Relaxed structures from a DFT study of the aqueous cleavage of the Si-N bond of Si(NH2)3-NH2 (a cluster model of silicon nitride) by HCl; 3 further explicit waters, its parts already together

They can include metastable forms and fragments. Learned potentials proposed many of the starting structures.

The reactants' complex (1 Cl, 15 H, 4 N, 3 O and 1 Si atoms, singlet), relaxed in B3LYP-D4 in a continuum of water:
24
pbc="F F F"
N -2.346 0.008 1.405
Si -1.461 0.786 0.201
N -1.093 -0.38 -1.005
N -2.165 2.3 -0.109
N 0.242 1.271 0.697
Cl 1.665 1.386 -2.146
O 2.878 -1.444 -1.602
O 0.758 -2.369 -0.06
O 1.335 -0.907 2.163
H -2.828 0.512 2.144
H -2.243 -0.983 1.608
H -0.449 -0.071 -1.74
H -1.881 -0.874 -1.425
H -3.162 2.369 -0.305
H -1.649 3.032 -0.594
H 0.268 2.137 1.247
H 0.842 1.417 -0.151
H 2.529 -0.545 -1.823
H 1.526 -2.135 -0.631
H 2.996 -1.881 -2.459
H 1.185 -1.532 1.405
H 0.049 -1.75 -0.365
H 2.297 -0.872 2.275
H 0.706 0.525 1.27

The products' complex (1 Cl, 15 H, 4 N, 3 O and 1 Si atoms, singlet), relaxed in B3LYP-D4 in a continuum of water:
24
pbc="F F F"
N 0.277 -2.17 -2.033
Si 0.512 -1.331 -0.555
N -0.328 0.277 -1.309
N 1.942 -0.399 -0.149
N -2.621 0.292 1.028
Cl 1.632 -3.29 0.299
O -0.593 -1.475 0.659
O 1.348 1.014 2.166
O -0.393 2.496 0.655
H -0.013 -1.706 -2.89
H 0.703 -3.075 -2.204
H -1.296 0.102 -1.598
H 0.16 0.614 -2.145
H 2.174 0.367 -0.783
H 2.783 -0.949 0.015
H -3.078 0.135 1.929
H -3.36 0.292 0.321
H -2.228 1.237 1.05
H -1.347 -0.806 0.75
H 1.626 0.47 1.369
H 2.152 1.471 2.455
H -0.357 1.074 -0.646
H 0.253 2.061 1.267
H 0.053 3.299 0.349

An intermediate (1 Cl, 15 H, 4 N, 3 O and 1 Si atoms, singlet), relaxed in B3LYP-D4 in a continuum of water:
24
pbc="F F F"
N -0.388 1.175 1.139
Si 0.092 1.171 -0.546
N 0.894 2.497 -1.294
N -0.395 -0.221 -1.493
N 1.787 0.326 -0.085
Cl -2.032 2.167 -1.108
O -2.163 -2.087 -0.407
O 1.408 -2.204 1.325
O -1.1 -1.383 2.053
H 0.361 1.37 1.806
H -1.176 1.781 1.359
H 0.379 3.329 -1.562
H 1.875 2.697 -1.116
H -0.999 0.009 -2.28
H 0.364 -0.81 -1.838
H 2.349 0.898 0.555
H 1.665 -0.597 0.379
H -0.888 -0.452 1.762
H -3.053 -1.749 -0.586
H -1.543 -1.397 -0.784
H 0.487 -1.999 1.631
H 1.308 -2.951 0.716
H 2.374 0.165 -0.91
H -1.605 -1.736 1.286

A reactant or product on its own (1 Cl, 6 H, 3 N and 1 Si atoms, singlet), relaxed in B3LYP-D4 in a continuum of water:
11
pbc="F F F"
N -0.783 0.49 -1.362
Si -0.136 -0.168 0.065
N -0.447 0.825 1.407
N 1.508 -0.499 -0.242
Cl -1.155 -1.964 0.621
H -0.421 0.202 -2.269
H -1.779 0.695 -1.419
H -0.061 1.767 1.446
H -0.595 0.439 2.336
H 2.093 -0.822 0.527
H 1.777 -0.966 -1.108
